Relaxed structures: amorphous Si52Al20Na16B12 oxide

A learned potential made each cell by melting and quenching, and DFT then relaxed it at 0 K.

A cell of the glass, with its volume free (Al8B4Na6O61Si20), relaxed in r2SCAN+rVV10:
99
Lattice="11.1464 0 0 0 11.1464 0 0 0 11.1464" pbc="T T T"
O 8.848 0.355 0.131
O 2.798 4.67 0.129
O 6.013 10.924 0.153
Na 4.613 1.775 0.289
B 5.032 7.503 0.348
Al 0.638 8.76 0.314
Al 8.706 9.814 0.427
Al 7.29 1.006 0.462
O 7.644 4.541 1.031
O 10.932 3.449 1.104
O 10.178 9.024 1.119
O 1.218 0.86 1.211
O 1.864 8.531 1.521
O 5.128 3.953 1.621
O 5.124 8.107 1.559
O 2.878 2.466 1.741
Al 3.408 4.151 1.661
B 1.715 1.885 1.935
O 8.116 9.263 2.045
O 6.996 1.244 2.15
Si 6.509 4.509 2.226
B 9.362 8.799 2.252
Na 5.881 10.225 2.455
Si 10.58 3.265 2.677
O 9.413 2.152 2.869
Si 2.558 8.523 2.945
O 2.752 4.978 2.983
O 6.326 5.921 2.963
O 0.853 2.24 3.073
Al 5.376 7.353 3.116
Si 7.82 2.068 3.244
O 3.433 9.834 3.274
O 7.202 3.565 3.379
O 3.534 7.199 3.438
O 9.879 8.21 3.382
O 10.502 4.497 3.622
O 10.999 10.591 3.574
B 2.878 5.89 3.964
Na 8.808 6.046 4.05
O 1.342 8.387 4.062
Al 0.529 0.877 4.195
Si 11.033 9.09 4.155
O 6.219 8.279 4.312
O 7.719 1.285 4.634
O 5.169 0.254 4.655
Al 3.658 10.517 4.875
Na 0.991 4.176 5.144
O 2.026 0.246 5.164
O 2.516 5.781 5.204
Si 6.569 0.483 5.429
O 0.175 1.694 5.725
O 10.633 9.087 5.697
Si 6.828 8.612 5.766
O 7.26 10.196 5.802
O 3.629 9.335 6.102
Na 2.294 7.641 6.209
O 8.132 7.653 6.185
Si 1.221 0.765 6.56
O 6.328 1.444 6.735
O 5.782 8.397 6.956
Si 10.92 9.302 7.261
O 0.356 10.832 7.435
O 2.295 1.505 7.468
Si 4.495 9.221 7.571
O 4.541 10.893 7.623
Si 8.763 7.532 7.728
O 0.822 8.235 7.782
Si 5.613 0.859 8.047
O 9.992 6.502 7.976
O 9.459 9.064 7.99
O 3.351 8.195 8.218
O 7.515 7.119 8.655
O 4.668 1.949 8.819
Si 3.044 1.999 8.803
O 4.92 6.153 8.796
O 6.805 0.184 8.923
O 2.668 3.552 8.905
Al 0.315 6.973 8.877
Na 9.179 0.216 8.974
O 2.183 6.113 9.091
Si 3.629 7.027 9.26
O 5.26 9.211 9.25
Si 6.41 6.287 9.469
O 6.983 4.786 9.602
O 0.439 4.412 9.919
Si 2.051 4.655 9.898
Si 6.405 10.057 9.951
O 2.552 1.117 10.086
O 0.051 1.783 10.173
O 9.16 3.492 10.256
O 7.767 9.254 10.252
O 0.256 7.424 10.487
O 0.722 10.273 10.505
Si 1.109 0.644 10.743
Si 10.683 3.268 10.661
Si 7.626 3.825 10.709
O 6.823 2.444 10.774
O 3.814 7.413 10.823
O 6.158 6.911 10.954

A cell of the glass, with its volume free (Al7B5Na6O61Si20), relaxed in r2SCAN+rVV10:
99
Lattice="11.3063 0 0 0 11.3063 0 0 0 11.3063" pbc="T T T"
O 7.668 8.435 0.006
Si 8.933 1.88 0.086
Na 5.74 9.95 0.068
Si 9.701 4.844 0.204
Si 2.25 9.153 0.264
O 5.104 0.979 0.516
O 2.059 1.302 0.548
O 5.835 3.653 0.673
Si 7.722 6.976 0.735
O 3.017 7.806 0.788
O 7.562 1.654 0.936
O 10.13 1.321 1.019
O 1.014 3.706 0.951
O 6.234 6.46 0.977
Si 6.006 2.143 1.156
O 1.204 9.536 1.48
Si 1.592 2.362 1.622
O 9.8 4.749 1.824
Al 5.944 4.974 1.829
O 8.567 7.032 2.145
B 3.029 7.583 2.132
B 10.671 0.99 2.227
O 0.508 1.63 2.646
O 2.839 2.684 2.612
B 0.953 8.742 2.57
O 5.534 2.217 2.788
Si 8.784 5.556 2.811
O 4.161 7.21 2.765
O 4.574 4.667 2.92
O 7.387 4.751 2.88
O 1.869 7.735 2.895
O 10.091 0.035 3.015
Si 4.237 3.136 3.254
O 11.185 8.927 3.364
O 4.754 9.585 3.674
Si 4.994 8.008 3.923
O 6.552 7.69 4
Si 10.167 10.043 3.97
O 9.62 5.64 4.213
Na 7.411 2.935 4.304
Na 2.936 5.71 4.324
O 8.743 9.478 4.342
O 3.884 3.126 4.874
O 9.68 3.256 4.852
B 10.169 4.59 4.86
Al 7.407 8.717 5.109
Al 4.82 10.565 5.128
O 5.176 0.968 5.225
Na 1.484 0.729 5.329
O 4.33 7.358 5.303
O 10.893 10.496 5.397
O 11.158 4.627 5.832
O 3.22 10.194 5.768
O 6.301 9.891 5.892
Si 4.421 2.11 6.039
O 7.184 4.517 6.135
Si 10.56 3.108 6.328
O 7.639 7.897 6.649
O 0.291 2.02 6.709
O 10.168 8.279 6.743
Si 10.653 9.814 6.846
Si 4.321 7.204 6.938
O 3.267 1.42 6.985
Al 2.562 9.265 7.027
O 5.236 3.045 7.087
Si 5.927 4.486 7.25
O 4.822 5.666 7.226
O 2.742 7.522 7.295
O 9.337 3.314 7.432
Si 8.289 4.542 7.416
O 9.2 5.86 7.375
Si 8.948 7.448 7.432
O 0.833 9.626 7.511
Al 6.144 9.708 7.681
O 5.088 8.321 7.771
O 9.751 10.749 7.828
O 5.279 11.219 7.958
Si 3.825 0.455 8.235
O 2.873 10.412 8.419
O 7.028 4.541 8.488
Na 1.513 2.417 8.748
O 8.915 7.774 9.01
O 7.149 9.73 9.116
Al 1.287 10.201 9.172
Na 1.491 6.423 9.26
Si 9.961 11.226 9.409
O 3.499 1.296 9.542
O 0.245 0.206 9.551
O 9.016 1.108 9.949
Si 8.308 8.963 9.907
O 1.803 4.251 9.997
O 1.418 8.835 10.22
O 9.557 9.925 10.299
O 11.137 5.213 10.864
O 9.18 3.411 10.976
B 0.968 4.345 10.995
O 8.605 5.967 11.104
Al 3.514 0.729 11.184
O 3.358 10.277 11.274

A cell of the glass, with its volume free (Al8B5Na7O63Si20), relaxed in r2SCAN+rVV10:
103
Lattice="11.3883 0 0 0 11.3883 0 0 0 11.3883" pbc="T T T"
B 8.71 3.181 0.046
O 11.354 9.014 0.072
Na 11.112 1.323 0.269
Si 7.389 9.193 0.263
O 2.12 0.22 0.42
Al 1.623 8.63 0.54
O 5.984 8.416 0.623
B 1.978 3.031 0.762
O 10.117 5.585 0.817
O 0.709 3.258 1.079
O 8.377 3.953 1.147
O 1.624 6.98 1.054
O 3.474 5.087 1.2
B 5.43 7.378 1.349
O 5.391 3.123 1.545
B 9.022 5.129 1.506
O 8.196 9.679 1.541
O 6.116 6.218 1.649
O 2.898 2.654 1.722
O 4.128 7.525 1.722
Si 2.897 6.456 1.872
Na 10.673 7.45 1.921
Si 4.015 3.802 2.034
O 2.021 9.494 1.993
Si 2.3 11.052 1.988
O 10.234 2.105 2.289
O 8.533 5.914 2.49
O 3.773 0.098 2.57
Al 0.048 3.349 2.734
O 7.687 1.561 2.821
O 1.185 0.395 2.907
Al 6.377 2.682 2.933
Si 6.975 5.779 2.977
O 11.221 4.983 3.223
Al 8.525 9.887 3.2
Si 9.167 1.649 3.387
O 2.475 6.187 3.43
O 9.586 8.565 3.527
O 4.026 4.235 3.585
O 6.763 4.302 3.603
O 9.532 -0.001 3.876
O 5.284 1.802 4.026
O 1.005 2.723 4.041
O 6.657 6.99 4.006
Si 4.218 0.611 4.071
Al 0.877 5.879 4.226
Si 1.316 1.205 4.321
O 7.21 10.047 4.258
O 9.398 2.618 4.642
Si 3.482 5.138 4.844
O 0.154 7.32 4.78
O 2.835 0.993 4.896
O 4.745 10.741 4.942
Si 10.179 8.108 4.952
O 4.365 6.475 5.186
O 0.304 0.455 5.381
Si 5.832 7.09 5.403
Si 6.152 10.114 5.428
Si 10.266 11.091 5.401
O 1.891 5.153 5.511
O 10.461 9.534 5.706
Na 5.976 3.493 5.755
O 9.079 7.232 5.763
O 5.801 8.61 5.961
O 3.918 4.067 6.071
Al 9.142 3.179 6.239
O 6.674 6.168 6.445
O 9.261 0.246 6.515
O 7.648 2.27 6.706
O 6.675 11.059 6.66
Al 2.361 3.988 6.829
O 8.806 4.803 6.843
Si 8.265 6.322 6.814
O 1.302 2.59 6.891
Si 7.835 0.7 7.148
Na 2.493 0.548 7.301
O 10.331 2.689 7.41
B 0.231 2.604 7.763
O 8.244 7.2 8.196
O 2.43 4.428 8.504
O 7.899 0.741 8.741
Na 8.345 3.057 8.811
O 0.556 2.604 9.134
O 10.115 8.962 9.12
O 3.374 0.14 9.439
Si 9.135 7.701 9.445
O 0.748 10.768 9.646
Si 1.556 3.791 9.67
O 9.993 6.375 9.772
Na 4.885 9.682 9.976
Si 10.828 9.939 10.238
O 0.622 4.939 10.329
Si 2.263 10.815 10.315
Al 8.195 0.357 10.396
O 9.575 3.786 10.49
Si 10.478 5.158 10.681
O 8.216 8.128 10.715
O 2.677 9.278 10.678
O 9.782 11.082 10.701
O 2.459 3.103 10.848
O 6.975 10.514 10.787
O 8.196 1.978 11.142
Na 4.218 1.583 11.266

A cell of the glass, with its volume free (Al8B4Na6O61Si20), relaxed in r2SCAN+rVV10:
99
Lattice="11.1703 0 0 0 11.1703 0 0 0 11.1703" pbc="T T T"
O 3.119 4.712 0.016
O 3.665 9.538 0.094
Si 4.519 8.156 0.183
O 6.871 10.497 0.17
B 2.665 5.9 0.556
Al 9.083 6.901 0.569
O 3.525 6.971 0.591
Si 10.593 2.412 0.705
Si 7.118 9.029 0.785
O 1.397 5.954 0.998
O 5.225 4.528 1.097
O 5.729 8.336 1.264
Na 10.177 10.192 1.267
O 0.677 1.738 1.439
O 10.472 7.542 1.394
Si 1.919 0.693 1.455
O 8.111 6.024 1.709
O 9.492 2.827 1.815
O 7.16 3.09 1.828
O 1.322 10.401 1.92
O 8.199 9.11 1.953
Si 0.533 6.774 2.106
O 3.18 1.067 2.31
B 8.286 2.692 2.498
Si 5.84 3.874 2.461
O 1.495 7.893 2.731
O 10.097 0.305 3.209
Si 1.618 9.421 3.212
O 4.909 2.948 3.305
O 0.123 5.698 3.254
Si 7.782 5.904 3.296
O 6.416 5.034 3.423
Al 7.715 8.951 3.646
Al 3.872 1.645 3.791
O 8.277 2.242 3.783
O 3.005 9.608 3.946
O 6.305 9.884 3.856
O 8.934 5.072 4.113
O 7.605 7.281 4.085
Al 9.933 1.761 4.204
O 10.836 3.207 4.282
Si 10.515 4.776 4.343
O 0.461 9.673 4.34
Si 10.236 10.449 4.458
O 9.074 9.387 4.654
O 4.982 0.772 4.843
O 2.538 2.199 4.757
Si 5.661 10.518 5.18
Na 6.606 2.378 5.373
O 3.375 7.081 5.521
Al 3.248 8.805 5.472
O 10.199 0.493 5.644
O 3.922 4.491 5.866
O 10.869 5.237 5.887
O 4.735 9.509 6.023
Na 8.819 7.568 6.185
O 6.924 10.758 6.234
Si 2.298 2.146 6.315
Si 3.423 5.893 6.562
O 2.073 0.638 6.786
B 4.46 3.586 6.754
O 2.162 9.152 6.808
O 1.083 3.102 6.866
Si 0.646 4.657 7.09
O 3.637 2.578 7.22
O 1.949 5.586 7.221
O 5.719 3.723 7.256
Al 10.085 0.039 7.437
Si 7.394 9.897 7.533
O 8.994 9.873 7.552
Si 1.842 10.467 7.65
O 4.426 6.121 7.83
O 7.015 8.321 7.766
Na 4.359 8.497 7.986
O 9.286 1.352 8.23
O 0.348 10.617 8.2
O 11.006 4.733 8.495
Al 5.613 4.99 8.498
O 6.623 10.623 8.766
O 2.97 10.44 8.873
O 6.981 5.816 9.126
Al 6.866 7.505 9.324
Na 3.115 2.692 9.548
Si 8.849 1.9 9.645
O 8.917 3.527 9.652
O 5.008 4.102 9.933
Si 10.207 4.526 9.876
O 5.277 7.97 9.944
Si 6.393 0.267 10.111
O 7.303 1.601 10.09
O 4.806 0.6 10.255
Si 3.452 10.844 10.35
O 9.643 5.879 10.473
O 7.881 8.025 10.822
O 9.841 1.349 10.86
O 2.333 0.632 11.026
O 11.098 3.667 10.968
Na 7.287 4.426 11
B 4.481 4.458 11.122

A cell of the glass, with its volume free (Al7B5Na6O61Si20), relaxed in r2SCAN+rVV10:
99
Lattice="11.3005 0 0 0 11.3005 0 0 0 11.3005" pbc="T T T"
Si 6.698 4.517 0.127
O 1.077 9.145 0.109
O 1.401 4.048 0.215
O 6.02 3.133 0.601
O 8.235 4.673 0.605
O 7.659 1.148 0.724
Si 6.115 1.542 0.688
B 0.436 4.852 0.735
O 0.476 6.213 0.779
O 7.949 9.797 0.773
O 5.735 5.617 0.86
Si 8.678 11.235 0.87
Si 5.944 7.224 1.067
Si 8.763 8.39 1.083
O 7.528 7.386 1.319
O 10.707 4.124 1.398
Na 4.242 9.9 1.546
Na 1.135 2.464 1.924
Si 9.184 4.445 1.921
O 5.269 1.118 2.027
O 9.442 0.038 2.287
O 5.082 7.692 2.307
O 9.668 8.707 2.43
O 8.516 3.276 2.802
O 9.362 5.807 2.847
B 4.764 2.109 2.862
O 3.369 2.172 2.975
Na 4.821 5.2 3.098
Na 0.204 6.747 3.17
Si 9.472 10.071 3.328
O 5.541 2.995 3.496
O 1.451 1.074 3.789
O 3.838 9.571 3.776
B 2.771 1.376 3.945
Al 7.189 3.493 3.939
O 7.057 5.282 3.985
Al 4.703 8.077 3.972
O 8.042 9.927 4.081
Si 8.524 5.921 4.281
O 10.672 10.305 4.33
O 3.867 6.634 4.51
O 1.494 5.296 4.569
O 8.56 7.454 4.801
Al 0.521 0.114 4.937
O 3.549 0.872 4.956
O 1.678 7.869 4.993
O 6.085 8.338 4.959
Si 7.598 8.728 5.113
Si 2.439 6.381 5.222
Al 3.396 10.425 5.178
O 9.328 4.999 5.343
O 7.372 2.93 5.555
O 1.643 10.168 5.574
B 1.252 8.835 5.827
Na 5.406 1.972 6.079
Na 0.145 4.371 6.102
O 11.298 1.202 6.165
Al 8.42 3.975 6.463
O 7.906 9.326 6.609
O 4.094 9.898 6.642
O 8.782 0.541 6.679
O 2.668 6.183 6.841
O 0.488 8.524 6.9
Si 10.031 1.491 7.073
O 9.699 3.029 7.218
Si 7.758 10.758 7.315
O 6.224 11.296 7.267
O 7.615 5.047 7.518
O 4.965 5.151 7.787
Si 4.868 10.534 7.855
Si 3.494 5.78 8.179
Si 6.429 5.451 8.458
Si 0.532 8.675 8.497
O 4.038 0.439 8.586
O 10.46 0.887 8.664
O 6.456 7.032 8.881
O 5.295 9.42 8.934
O 1.816 9.613 8.92
O 10.523 9.578 8.908
O 8.191 10.718 8.889
O 2.676 4.703 9.014
O 3.839 7.142 9.052
O 0.82 2.537 9.172
B 0.401 1.319 9.388
O 0.479 7.338 9.353
Si 9.7 10.822 9.417
Si 5.218 7.9 9.461
O 6.558 4.6 9.844
Al 2.097 3.451 10.025
O 0.876 0.355 10.22
Si 3.924 0.798 10.171
Si 1.711 10.24 10.425
O 3.237 2.195 10.46
O 5.436 0.754 10.765
O 3.167 10.814 10.925
O 9.734 11.281 10.946
Al 0.161 7.614 11.06
O 5.365 8.035 11.081
O 9.76 7.944 11.246

A cell of the glass, with its volume free (Al8B4Na6O61Si20), relaxed in r2SCAN+rVV10:
99
Lattice="11.2303 0 0 0 11.2303 0 0 0 11.2303" pbc="T T T"
O 2.159 7.57 0.176
Si 0.032 10.579 0.18
O 5.513 0.052 0.382
Na 8.964 8.197 0.438
O 11.102 9.024 0.437
Si 5.611 9.695 0.457
O 4.889 2.627 0.675
O 6.652 5.67 0.777
Al 7.991 4.558 0.912
O 4.422 6.518 0.865
O 0.677 2.195 1.133
O 4.226 9.113 1.088
Si 1.155 3.765 1.205
O 2.705 4.125 1.187
Si 3.352 7.748 1.18
B 5.683 6.326 1.394
O 6.886 9.232 1.371
O 10.791 0.151 1.536
O 9.425 5.633 1.552
B 11.137 1.385 1.943
O 7.62 3.209 1.917
Al 4.014 3.285 2.027
O 0.43 4.229 2.643
O 0.641 6.734 2.631
O 5.933 7.002 2.637
O 2.846 7.685 2.742
O 5.642 1.495 2.964
O 5.319 4.057 2.963
Al 10.403 5.832 3.017
Al 6.363 8.755 2.953
Si 6.522 2.928 3.063
O 10.678 1.832 3.172
O 2.928 2.557 3.235
B 1.785 6.926 3.259
O 5.213 9.953 3.541
Si 11.049 3.258 3.823
Si 5.752 0.214 3.94
O 7.367 11.186 3.968
O 9.734 6.983 4.132
O 9.856 4.286 4.214
Al 6.265 6.398 4.32
O 7.269 8.062 4.344
O 7.268 2.841 4.483
O 2.032 6.435 4.544
O 9.386 9.6 4.549
Na 3.476 8.896 4.646
Si 2.575 2.922 4.733
Si 8.868 8.058 4.851
O 0.934 3.066 4.988
O 4.674 6.607 4.962
O 7.45 5.505 5.09
Si 8.438 10.808 5.091
Al 8.305 4.042 5.173
O 4.968 0.529 5.334
O 3.305 4.258 5.288
Si 3.313 5.872 5.391
O 9.186 0.863 5.71
O 2.909 1.689 5.745
B 4.165 1.275 6.152
O 7.556 10.129 6.289
O 8.916 7.919 6.517
O 8.907 3.309 6.656
O 3.05 6.297 6.922
Si 8.607 1.775 6.964
O 1.928 8.745 7.023
Na 0.845 1.761 7.06
O 7.075 1.398 7.267
O 4.516 1.6 7.413
Si 8.013 9.013 7.352
O 11.179 10.773 7.476
Si 2.709 7.526 7.903
Na 10.671 7.012 8.018
O 6.709 8.292 7.951
Si 1.212 9.852 8.02
Si 5.817 0.983 8.174
O 9.443 1.233 8.261
O 5.532 10.607 8.256
O 4.102 8.26 8.37
O 8.901 9.754 8.491
O 2.351 10.881 8.504
Si 9.995 10.966 8.645
Si 5.469 9.05 8.697
O 1.746 6.931 9.018
O 0.423 9.064 9.154
O 1.119 1.882 9.252
O 6.003 1.642 9.633
Si 2.086 0.745 9.754
Na 10.341 2.48 10.125
O 3.556 1.171 10.216
O 10.252 11.163 10.229
O 10.48 6.841 10.289
O 5.815 8.968 10.262
Na 2.732 5.404 10.483
Al 0.693 7.872 10.463
O 8.931 4.253 10.705
Si 4.983 1.415 10.9
O 1.523 11.042 10.99
Al 10.189 5.376 11.115
O 0.484 4.542 11.217
